Relaxed surfaces of Zr2Si3TeIn2 (P21/m)

Miller indices refer to the conventional cell with roughly a = 11.0 Å, b = 3.6 Å, c = 25.9 Å, beta = 91.7°. A slab's termination, or an adsorbate's site, needn't be the most stable one. Unless it was free, the lattice is the bulk crystal's, which may come from another functional.

A (21-1) slab (48 In, 72 Si, 24 Te and 48 Zr atoms), relaxed in r2SCAN+rVV10 with the first 72 atoms held:
192
Lattice="13.1798 0 0 -2.4512 26.0248 0 0 0 26.9415" pbc="T T F"
Te 11.168 7.187 11.387
Te 9.71 18.636 11.398
Si 0.589 22.177 11.532
Si 0.503 0.683 11.557
In 8.701 10.176 11.622
In 2.154 10.273 11.641
In 5.39 10.281 11.6
In 12.047 10.334 11.639
Si 4.561 3.674 11.748
Zr 7.184 20.105 11.755
Zr 4.641 24.382 11.803
Zr 11.148 1.534 11.974
Zr 8.621 5.842 12.029
Si -1.946 22.242 12.032
Si 2.111 25.236 12.224
Si 2.028 3.729 12.252
In 10.23 12.967 12.347
Te 6.072 7.275 12.375
In 6.98 12.897 12.385
In 0.498 13.058 12.44
In 3.749 13.127 12.403
Te 4.657 18.75 12.412
Si 8.701 22.295 12.536
Si 8.617 0.789 12.564
Si 12.675 3.782 12.755
Zr 2.108 20.183 12.758
Zr -0.42 24.491 12.813
Zr 6.088 1.643 12.984
Zr 3.545 5.92 13.032
Si 6.168 22.351 13.039
In -1.318 15.691 13.148
In 8.574 15.752 13.147
In 5.338 15.744 13.187
In 2.027 15.849 13.165
Si 10.225 25.342 13.231
Si 10.14 3.848 13.256
Te 1.018 7.389 13.39
Te -0.44 18.838 13.401
Si 3.63 22.388 13.541
Si 3.554 0.899 13.572
Si 7.61 3.904 13.761
Zr 10.221 20.317 13.762
Zr 7.691 24.604 13.817
Zr 1.019 1.742 13.99
Zr 11.67 6.029 14.046
Si 1.1 22.442 14.046
Si 5.156 25.447 14.236
Si 5.08 3.958 14.267
Te 9.15 7.508 14.407
Te 7.692 18.957 14.418
Si 11.665 1.004 14.577
In 6.683 10.497 14.643
In 3.372 10.602 14.621
Si -1.429 22.498 14.552
In 0.136 10.594 14.661
In 10.029 10.655 14.66
Si 2.543 3.995 14.769
Zr 5.166 20.426 14.776
Zr 2.623 24.703 14.824
Zr 9.13 1.855 14.995
Zr 6.603 6.163 15.05
Si 9.216 22.563 15.053
Si 0.093 25.557 15.244
Si 0.01 4.05 15.272
Te 4.054 7.596 15.396
In 4.962 13.218 15.405
In 8.212 13.288 15.368
In 1.731 13.448 15.423
Te 2.639 19.071 15.433
In 11.66 13.379 15.46
Si 6.599 1.11 15.584
Si 6.683 22.616 15.556
Si 5.078 25.978 7.438
Te -1.526 18.919 7.796
Si 11.572 3.112 7.928
Zr 1.058 20.183 7.872
Si 9.158 25.156 7.929
Te -0.078 6.536 8.035
Zr -1.589 23.989 7.952
Zr 5.139 1.013 8.062
Si 9.09 22.785 8.096
Zr 2.421 5.182 8.223
Si 5.206 21.968 8.174
Si 2.521 0.143 8.328
Si 9.146 3.238 8.465
Si 2.839 22.064 8.507
Si 6.613 3.29 8.821
In 10.399 10.222 8.834
In 3.958 10.259 8.832
Zr 6.666 24.191 8.776
In 0.611 9.747 8.902
In 7.222 9.799 8.899
Zr 9.246 19.964 8.867
Si 3.984 24.566 8.918
Zr -0.005 1.189 8.966
Te 6.685 18.66 8.994
Si 4.106 3.359 9.138
Zr 10.62 5.393 9.088
Te 8.039 6.786 9.085
Si -0.047 22.093 9.094
Si 10.522 0.869 9.196
In -1.119 12.755 9.542
In 2.095 12.924 9.625
In 8.606 12.853 9.567
In 5.453 12.997 9.578
Si 10.79 22.02 9.679
Si 1.513 3.384 9.813
Zr 4.194 20.025 9.754
Zr 1.527 24.197 9.831
Zr 8.032 1.237 9.977
Zr 5.62 5.533 10.043
Te 1.631 18.611 10.113
Te 3.112 7.048 10.186
Si 8.113 22.098 10.189
Si -0.929 25.096 10.204
Si 12.163 3.503 10.277
In 0.258 15.579 10.423
In 10.212 15.564 10.409
In 3.648 15.669 10.414
In 6.874 15.787 10.407
Si 5.592 0.425 10.536
Si 5.664 22.136 10.554
Zr -0.952 19.99 10.697
Zr 9.702 24.322 10.747
Si 9.63 3.557 10.821
Zr 3.052 1.373 10.962
Zr 0.506 5.714 10.966
Si 3.093 22.158 11.06
Si 7.197 25.246 11.141
Si 7.084 3.604 11.259
Si 10.691 4.089 15.764
In 0.202 16.207 15.762
In 3.77 16.193 15.77
In 7.02 16.194 15.807
Zr 0.105 20.521 15.824
Zr 10.729 24.861 15.844
In 10.117 16.044 15.89
Si 4.135 22.699 15.988
Zr 4.073 1.927 16.057
Zr 1.528 6.252 16.072
Si 8.183 25.772 16.249
Si 8.132 4.145 16.266
Te 10.755 19.164 16.437
Te 12.178 7.738 16.453
Si 1.586 22.761 16.547
Si 1.523 1.143 16.605
Si 5.669 4.158 16.609
Zr 5.729 25.015 16.817
Zr 8.195 20.641 16.856
Zr 12.246 2.025 16.977
Si -0.956 22.82 17.019
Si 2.902 4.218 17.131
Zr 9.655 6.291 17.155
In 8.136 10.326 17.246
In 1.868 10.386 17.331
In 4.955 10.729 17.416
Si 3.221 25.565 17.502
Si 9.725 22.882 17.602
Te 5.633 19.503 17.654
Zr 3.128 20.886 17.722
Si 9.78 1.544 17.841
Si 0.516 4.238 17.816
Zr 0.596 25.084 17.835
Zr 4.482 6.266 17.935
Te 7.049 7.368 17.901
Zr 7.126 2.072 18.015
In 0.013 12.732 18.042
Si 7.177 22.952 17.986
In 6.399 13.405 18.11
Si 11.141 4.24 18.202
In 11.063 10.191 18.199
In 9.436 13.285 18.178
In 3.123 14.462 18.252
Si 4.689 22.965 18.338
In 5.532 16.564 18.396
Si 0.523 0.08 18.484
Si 8.724 4.182 18.627
In 11.492 15.403 18.609
In 1.012 16.768 18.57
Zr 11.154 20.868 18.631
Si 4.664 3.508 18.691
In 8.619 16.846 18.705
Zr 8.64 25.205 18.742
Si 4.598 1.152 18.909
Zr 2.125 2.295 18.86
Zr -0.574 6.437 18.91
Te 2.086 7.572 18.87
Te 0.658 19.823 18.855
Si 2.286 23.261 18.852
Si 8.663 0.209 19.363
Te 8.84 19.756 19.717
Te 10.324 7.73 19.851

A (102) slab (24 In, 36 Si, 12 Te and 24 Zr atoms), relaxed in r2SCAN+rVV10 with the first 44 atoms held:
96
Lattice="3.6468 0 0 0 34.2765 0 0 0 31.2901" pbc="T T F"
In 0.912 13.672 11.543
Si 2.735 33.696 12.003
Te 0.912 25.203 12.089
In 0.912 18.068 12.633
Zr 2.735 27.464 12.575
Si 2.735 30.255 12.566
Si 0.912 6.418 13.191
Zr 0.912 9.199 13.218
In 0.912 22.348 13.485
In 2.735 15.512 13.568
Te 2.735 11.468 13.66
Si 0.912 2.979 13.762
Zr 0.912 0.02 13.907
Si 0.912 31.465 13.942
Zr 2.735 4.784 14.613
Si 2.735 7.609 14.587
In 2.735 19.777 14.712
Si 2.735 1.82 14.77
Te 0.912 27.614 14.891
Zr 2.735 29.884 15.321
Si 2.735 32.664 15.323
In 2.735 24.241 15.502
In 0.912 17.234 15.788
Si 0.912 8.81 15.967
Zr 0.912 11.591 15.969
Te 2.735 13.861 16.399
Si 0.912 5.378 16.52
In 0.912 21.698 16.578
Zr 0.912 2.414 16.677
Si 0.912 33.866 16.703
Si 2.735 10.01 17.348
Zr 2.735 7.179 17.383
Si 2.735 4.219 17.528
Te 0.912 30.007 17.63
In 0.912 25.963 17.722
In 2.735 19.127 17.805
Si 2.735 0.781 18.099
Zr 2.735 32.276 18.072
Si 0.912 11.22 18.724
Zr 0.912 14.011 18.715
In 2.735 23.407 18.657
Te 2.735 16.272 19.201
Si 0.912 7.779 19.287
In 2.735 27.802 19.747
Si 0.912 1.741 7.773
Zr 0.912 4.374 7.882
Te 2.735 6.631 7.978
In 0.912 16.795 8.038
Si 0.912 32.267 8.006
Si 0.912 26.781 8.495
Zr 0.912 29.453 8.527
In 2.735 14.234 8.696
Te 0.912 22.999 8.799
Si 2.735 2.737 9.092
In 0.912 11.617 9.149
Si 2.735 31.321 9.134
Zr 2.735 34.203 9.055
In 0.912 19.275 9.823
Zr 2.735 25.041 9.793
Si 2.735 27.819 9.809
Zr 0.912 6.772 10.397
Si 0.912 4.008 10.53
In 2.735 16.508 10.699
Si 0.912 0.563 10.94
Te 2.735 9.06 10.867
In 2.735 21.578 10.932
Zr 0.912 31.884 11.122
Si 0.912 29.067 11.215
Si 2.735 5.211 11.826
Zr 2.735 2.354 11.893
Zr 0.912 4.844 19.397
Si 0.912 1.987 19.464
Si 2.735 12.408 20.075
Zr 2.735 9.591 20.168
Si 2.735 6.636 20.35
In 0.912 19.896 20.358
Te 0.912 32.415 20.423
In 0.912 24.966 20.591
Si 2.735 3.191 20.76
Zr 2.735 0.426 20.893
Si 0.912 13.655 21.482
Zr 0.912 16.434 21.497
In 2.735 22.199 21.467
In 2.735 29.858 22.141
Si 0.912 4.461 22.198
Zr 0.912 7.272 22.235
Si 0.912 10.154 22.156
Te 2.735 18.475 22.492
In 0.912 27.24 22.595
Zr 2.735 12.022 22.763
Si 2.735 14.694 22.795
Te 0.912 0.567 23.312
Si 2.735 9.208 23.284
In 2.735 24.68 23.252
Zr 2.735 2.824 23.408
Si 2.735 5.458 23.517

A (102) slab (36 In, 54 Si, 18 Te and 36 Zr atoms), relaxed in r2SCAN+rVV10 with the first 48 atoms held:
144
Lattice="3.6468 0 0 0 34.2765 0 0 0 39.5784" pbc="T T F"
In 0.912 17.234 15.788
Si 0.912 8.81 15.967
Zr 0.912 11.591 15.969
Te 2.735 13.861 16.399
Si 0.912 5.378 16.52
In 0.912 21.698 16.578
Zr 0.912 2.414 16.677
Si 0.912 33.866 16.703
Si 2.735 10.01 17.348
Zr 2.735 7.179 17.383
Si 2.735 4.219 17.528
Te 0.912 30.007 17.63
In 0.912 25.963 17.722
In 2.735 19.127 17.805
Si 2.735 0.781 18.099
Zr 2.735 32.276 18.072
Si 0.912 11.22 18.724
Zr 0.912 14.011 18.715
In 2.735 23.407 18.657
Te 2.735 16.272 19.201
Si 0.912 7.779 19.287
Zr 0.912 4.811 19.434
Si 0.912 1.978 19.478
In 2.735 27.802 19.747
In 0.912 20.871 19.831
Zr 2.735 9.586 20.144
Si 2.735 12.419 20.1
Si 2.735 6.618 20.292
Te 0.912 32.402 20.378
Zr 2.735 0.386 20.863
Si 2.735 3.176 20.855
In 0.912 25.266 20.921
Si 0.912 13.616 21.479
Zr 0.912 16.397 21.506
In 0.912 29.546 21.773
Te 2.735 18.666 21.948
In 2.735 22.71 21.857
Si 0.912 10.177 22.051
Si 0.912 4.387 22.23
Zr 0.912 7.218 22.196
Zr 2.735 11.982 22.901
Si 2.735 14.807 22.875
In 2.735 26.975 23.001
Si 2.735 9.019 23.058
Te 0.912 0.536 23.179
Zr 2.735 2.806 23.609
Si 2.735 5.586 23.612
In 2.735 31.439 23.79
Si 0.912 1.733 7.763
Zr 0.912 4.362 7.883
Te 2.735 6.614 7.969
Si 0.912 32.257 7.986
In 0.912 16.88 8.27
Si 0.912 26.796 8.46
Zr 0.912 29.45 8.53
Te 0.912 23.024 8.623
Zr 2.735 34.192 9.025
Si 2.735 2.723 9.089
Si 2.735 31.315 9.113
In 2.735 14.438 9.179
In 0.912 11.899 9.639
Zr 2.735 25.029 9.685
Si 2.735 27.809 9.807
In 0.912 19.457 9.866
Zr 0.912 6.743 10.395
Si 0.912 3.982 10.532
Te 2.735 9.024 10.847
In 2.735 21.776 10.844
Si 0.912 0.556 10.905
In 2.735 16.907 10.977
Zr 0.912 31.851 11.106
Si 0.912 29.035 11.222
Si 2.735 5.188 11.83
Zr 2.735 2.331 11.894
Si 2.735 33.67 11.93
In 0.912 13.99 12.004
Te 0.912 25.198 11.956
Zr 2.735 27.437 12.603
Si 2.735 30.23 12.569
In 0.912 18.522 12.833
Si 0.912 6.408 13.194
Zr 0.912 9.179 13.183
In 0.912 22.454 13.388
Te 2.735 11.461 13.636
Si 0.912 2.948 13.778
In 2.735 15.741 13.81
Si 0.912 31.439 13.926
Zr 0.912 34.266 13.875
Zr 2.735 4.767 14.62
Si 2.735 7.603 14.577
Si 2.735 1.777 14.781
In 2.735 20.025 14.762
Te 0.912 27.577 14.893
Zr 2.735 29.867 15.325
Si 2.735 32.645 15.31
In 2.735 24.226 15.493
In 0.912 24.447 24.085
Si 0.912 16.028 24.268
Zr 0.912 18.806 24.253
Te 2.735 21.096 24.685
Si 0.912 12.619 24.797
In 0.912 28.648 24.816
Si 0.912 6.794 25.001
Zr 0.912 9.629 24.959
Zr 2.735 14.407 25.704
Si 2.735 17.234 25.652
Si 2.735 11.448 25.801
In 0.912 32.932 25.769
Te 0.912 2.935 25.943
In 2.735 26.219 26.19
Zr 2.735 5.218 26.395
Si 2.735 7.988 26.384
In 2.735 30.151 26.745
Si 0.912 18.443 27.01
Zr 0.912 21.236 26.975
In 2.735 0.407 27.575
Si 0.912 15.003 27.648
Te 2.735 23.475 27.622
Si 0.912 9.209 27.749
Zr 0.912 12.066 27.685
Si 2.735 19.638 28.357
Zr 2.735 16.822 28.473
In 0.912 31.766 28.602
Te 0.912 5.372 28.731
Si 2.735 13.841 28.673
In 0.912 26.897 28.734
Si 2.735 10.415 29.046
Zr 2.735 7.653 29.183
In 2.735 29.216 29.712
Si 0.912 20.864 29.771
In 2.735 2.498 29.939
Zr 0.912 23.644 29.893
In 0.912 34.235 30.399
Si 0.912 11.674 30.489
Si 0.912 17.358 30.465
Zr 0.912 14.481 30.553
Zr 2.735 19.223 31.049
Te 2.735 25.649 30.955
Si 2.735 21.877 31.119
In 2.735 31.793 31.308
Te 0.912 7.782 31.609
Si 2.735 16.416 31.592
Zr 2.735 10.035 31.695
Si 2.735 12.663 31.816
